Relaxed structures: Aea2 Si2CN4(100) on Fm-3m BaSe(100)

2 cells of Si2CN4(100) on 3 of BaSe(100), with [001] along [011]; the film is strained by +0.6% and −3.3% in the plane and +0.6% along its normal. The learned potential PET-MAD placed the film on the substrate, for up to three pairs of terminations. DFT then relaxed up to 6 Å on each side of the interface, with the rest of the substrate held and the rest of the film rigid, and the same atoms of each slab alone.

The interface (18 Ba, 14 C, 56 N, 18 Se and 28 Si atoms), relaxed in r2SCAN+rVV10:
134
Lattice="4.6734 0 0 0 14.0203 0 0 0 50.4" pbc="T T F"
Se 0.002 0.005 6.973
Ba 2.339 2.341 6.996
Se 0.002 4.679 6.973
Ba 2.339 7.014 6.996
Se 0.002 9.352 6.973
Ba 2.339 11.687 6.996
Ba 0.003 0.005 10.225
Se 2.338 2.343 10.231
Ba 0.003 4.679 10.225
Se 2.338 7.017 10.231
Ba 0.003 9.352 10.225
Se 2.338 11.69 10.231
Se 0 0 13.546
Ba 2.337 2.337 13.546
Se 0 4.673 13.546
Ba 2.337 7.01 13.546
Se 0 9.347 13.546
Ba 2.337 11.684 13.546
Ba 0 0 16.851
Se 2.337 2.337 16.851
Ba 0 4.673 16.851
Se 2.337 7.01 16.851
Ba 0 9.347 16.851
Se 2.337 11.684 16.851
Ba 2.322 2.331 20.111
Ba 2.327 11.701 20.148
Se 4.664 0.054 20.214
Se 4.651 4.627 20.171
Ba 2.312 7.01 20.157
Se 4.66 9.352 20.156
Se 2.244 6.917 23.336
Se 2.363 11.791 23.296
Se 2.166 2.383 23.455
Ba 4.54 4.748 23.488
Ba 4.646 9.355 23.455
Ba 0.015 13.968 23.59
N 4.348 2.361 25.621
Si 2.725 2.053 25.662
N 1.993 9.455 25.694
N 2.349 0.354 25.925
C 2.44 13.269 26.403
N 0.113 5.021 26.466
C 0.26 6.19 26.718
Si 0.308 3.296 26.815
Si 0.9 8.948 26.822
Si 2.744 10.482 26.773
N 2.49 12.163 26.905
N 1.974 2.963 26.964
N 0.319 7.383 26.959
N 4.348 10.15 27.167
N 1.842 9.77 28.319
N 4.317 3.088 28.417
Si 2.643 3.354 28.496
Si 0.302 10.519 28.715
N 2.29 4.987 28.839
C 2.377 6.143 29.138
N 4.649 0.447 29.237
C 0.154 13.283 29.248
N 0.3 12.081 29.288
N 2.402 7.308 29.45
Si 0.296 2.083 29.625
Si 2.628 8.948 29.663
N 1.961 2.394 29.771
N 4.244 9.438 29.82
N 4.277 2.417 31.171
N 1.94 9.427 31.171
Si 2.626 2.05 31.329
Si 0.289 9.06 31.329
N 2.338 0.421 31.681
N 0.001 7.431 31.681
C 0.029 6.247 31.86
C 2.366 13.257 31.86
N 4.667 5.06 32.029
N 2.331 12.07 32.029
Si 0.291 3.431 32.376
Si 2.628 10.441 32.376
N 1.944 3.07 32.532
N 4.28 10.081 32.532
N 4.277 3.065 33.914
N 1.94 10.075 33.914
Si 2.627 3.434 34.072
Si 0.29 10.444 34.072
N 2.328 5.063 34.421
N 4.665 12.073 34.421
C 2.364 6.245 34.594
C 0.028 13.255 34.594
N 4.671 0.419 34.772
N 2.334 7.429 34.772
Si 0.289 2.049 35.116
Si 2.626 9.059 35.116
N 1.94 2.411 35.272
N 4.277 9.421 35.272
N 4.277 2.417 36.652
N 1.94 9.427 36.652
Si 2.626 2.05 36.81
Si 0.289 9.06 36.81
N 2.338 0.421 37.162
N 0.001 7.431 37.162
C 0.029 6.247 37.341
C 2.366 13.257 37.341
N 4.667 5.06 37.51
N 2.331 12.07 37.51
Si 0.291 3.431 37.857
Si 2.628 10.441 37.857
N 1.944 3.07 38.013
N 4.28 10.081 38.013
N 4.274 3.041 39.382
N 1.938 10.052 39.382
Si 2.624 3.423 39.555
Si 0.287 10.434 39.555
N 2.334 5.059 39.932
N 4.671 12.069 39.932
C 2.361 6.24 40.16
C 0.024 13.251 40.16
N 4.656 0.409 40.409
N 2.319 7.419 40.409
Si 0.283 2.061 40.626
Si 2.62 9.071 40.626
N 1.946 2.409 40.763
N 4.282 9.419 40.763
N 4.263 2.646 42.111
N 1.926 9.656 42.111
Si 2.601 2.357 42.399
Si 0.264 9.367 42.399
N 2.429 0.729 42.929
Si 0.484 3.856 42.894
N 4.443 5.353 42.875
C 4.659 6.557 42.906
N 0.092 7.74 42.929
Si 2.82 10.866 42.894
N 2.106 12.363 42.875
C 2.322 13.568 42.906
N 1.957 3.5 43.425
N 4.294 10.51 43.425

The strained slab of Aea2 Si2CN4(100) alone (14 C, 56 N and 28 Si atoms), relaxed in r2SCAN+rVV10:
98
Lattice="4.6734 0 0 0 14.0203 0 0 0 30.72" pbc="T T F"
N 4.277 2.029 6.519
N 1.94 9.039 6.519
N 2.106 0.155 6.984
Si 2.8 1.654 7.024
N 0.068 4.772 7.029
C 4.633 5.959 7.013
N 4.442 7.165 6.984
Si 0.463 8.664 7.024
N 2.405 11.783 7.029
C 2.297 12.969 7.013
Si 0.249 3.151 7.565
Si 2.586 10.161 7.566
N 1.911 2.842 7.852
N 4.248 9.853 7.852
N 4.266 3.09 9.198
N 1.929 10.1 9.198
Si 2.603 3.432 9.336
Si 0.267 10.443 9.336
N 2.279 5.081 9.553
N 4.616 12.091 9.553
C 2.328 6.263 9.798
C 4.665 13.273 9.798
N 4.651 0.437 10.022
N 2.314 7.448 10.022
Si 0.268 2.072 10.405
Si 2.604 9.083 10.405
N 1.922 2.449 10.577
N 4.258 9.459 10.577
N 4.259 2.429 11.946
N 1.923 9.439 11.946
Si 2.608 2.062 12.103
Si 0.272 9.073 12.103
N 2.32 0.433 12.456
N 4.657 7.443 12.456
C 0.012 6.259 12.635
C 2.349 13.269 12.635
N 4.65 5.072 12.804
N 2.313 12.082 12.804
Si 0.274 3.444 13.151
Si 2.611 10.454 13.151
N 1.926 3.083 13.307
N 4.263 10.093 13.307
N 4.26 3.078 14.688
N 1.923 10.088 14.688
Si 2.609 3.446 14.847
Si 0.273 10.456 14.847
N 2.311 5.075 15.195
N 4.647 12.085 15.195
C 2.347 6.257 15.368
C 0.01 13.267 15.368
N 4.653 0.432 15.546
N 2.317 7.442 15.546
Si 0.272 2.061 15.891
Si 2.609 9.071 15.891
N 1.923 2.424 16.047
N 4.26 9.434 16.047
N 4.259 2.429 17.427
N 1.923 9.439 17.427
Si 2.608 2.062 17.584
Si 0.272 9.073 17.584
N 2.32 0.433 17.937
N 4.657 7.443 17.937
C 0.012 6.259 18.116
C 2.349 13.269 18.116
N 4.65 5.072 18.285
N 2.313 12.082 18.285
Si 0.274 3.444 18.632
Si 2.611 10.454 18.632
N 1.926 3.083 18.788
N 4.263 10.093 18.788
N 4.257 3.054 20.157
N 1.92 10.064 20.157
Si 2.607 3.436 20.33
Si 0.27 10.446 20.33
N 2.317 5.071 20.707
N 4.654 12.081 20.707
C 2.343 6.253 20.935
C 0.006 13.263 20.935
N 4.639 0.421 21.183
N 2.302 7.431 21.183
Si 0.266 2.073 21.4
Si 2.603 9.083 21.4
N 1.928 2.421 21.537
N 4.265 9.432 21.537
N 4.246 2.659 22.885
N 1.909 9.669 22.885
Si 2.583 2.369 23.174
Si 0.247 9.38 23.174
N 4.426 5.366 23.65
N 2.089 12.376 23.65
N 2.412 0.742 23.704
Si 0.466 3.868 23.669
C 4.641 6.57 23.681
N 0.075 7.752 23.704
Si 2.803 10.878 23.669
C 2.305 13.58 23.681
N 1.94 3.513 24.2
N 4.277 10.523 24.2
